Relaxed surfaces of GeAs3Hf2 (P-4m2)

Miller indices refer to the conventional cell with roughly a = 3.7 Å, c = 8.1 Å. A slab's termination, or an adsorbate's site, needn't be the most stable one. Unless it was free, the lattice is the bulk crystal's, which may come from another functional.

A (001) slab (3 As, 1 Ge and 2 Hf atoms), relaxed in RPBE:
6
Lattice="3.743 0 0 0 3.743 0 0 0 21.3628" pbc="T T F"
As 0 1.872 7.586
Hf 1.872 0 8.481
Ge 0 0 10.681
As 1.872 1.872 10.681
Hf 0 1.872 12.882
As 1.872 0 13.777

A (001) slab with H added as an adsorbate (6 As, 2 Ge, 1 H and 4 Hf atoms), relaxed in RPBE with the first 8 atoms held:
13
Lattice="3.743 3.743 0 -3.743 3.743 0 0 0 21.3628" pbc="T T F"
As 0 1.872 6.336
As 0 5.615 6.336
Hf -1.872 3.743 7.231
Hf 1.872 3.743 7.231
Ge 0 0 9.431
As -1.872 1.872 9.431
As 1.872 1.872 9.431
Ge 0 3.743 9.431
Hf 0 1.871 11.619
Hf 0 5.615 11.619
As -1.871 3.743 12.577
As 1.871 3.743 12.591
H -1.872 3.748 14.105

A (001) slab with S added as an adsorbate (6 As, 2 Ge, 4 Hf and 1 S atoms), relaxed in RPBE with the first 8 atoms held:
13
Lattice="3.743 3.743 0 -3.743 3.743 0 0 0 21.3628" pbc="T T F"
As 0 1.872 6.336
As 0 5.615 6.336
Hf -1.872 3.743 7.231
Hf 1.872 3.743 7.231
Ge 0 0 9.431
As -1.872 1.872 9.431
As 1.872 1.872 9.431
Ge 0 3.743 9.431
Hf 0 1.703 11.638
Hf 0 5.783 11.638
As -1.591 3.743 12.648
As 1.592 3.743 12.649
S 3.741 3.743 13.765

A (001) slab with S added as an adsorbate (6 As, 2 Ge, 4 Hf and 1 S atoms), relaxed in RPBE with the first 8 atoms held:
13
Lattice="3.743 3.743 0 -3.743 3.743 0 0 0 21.3628" pbc="T T F"
As 0 1.872 6.336
As 0 5.615 6.336
Hf -1.872 3.743 7.231
Hf 1.872 3.743 7.231
Ge 0 0 9.431
As -1.872 1.872 9.431
As 1.872 1.872 9.431
Ge 0 3.743 9.431
Hf -0.117 1.872 11.632
Hf 0.117 5.615 11.632
As 1.872 3.279 12.849
As -1.872 4.207 12.849
S -1.872 1.872 13.575

A (001) slab with S added as an adsorbate (6 As, 2 Ge, 4 Hf and 1 S atoms), relaxed in RPBE with the first 8 atoms held:
13
Lattice="3.743 3.743 0 -3.743 3.743 0 0 0 21.3628" pbc="T T F"
As 0 1.872 6.336
As 0 5.615 6.336
Hf -1.872 3.743 7.231
Hf 1.872 3.743 7.231
Ge 0 0 9.431
As -1.872 1.872 9.431
As 1.872 1.872 9.431
Ge 0 3.743 9.431
Hf 0.087 1.865 11.615
Hf -0.087 5.608 11.615
S 1.872 3.812 12.493
As -1.872 3.638 12.631
As -1.872 5.605 14.052
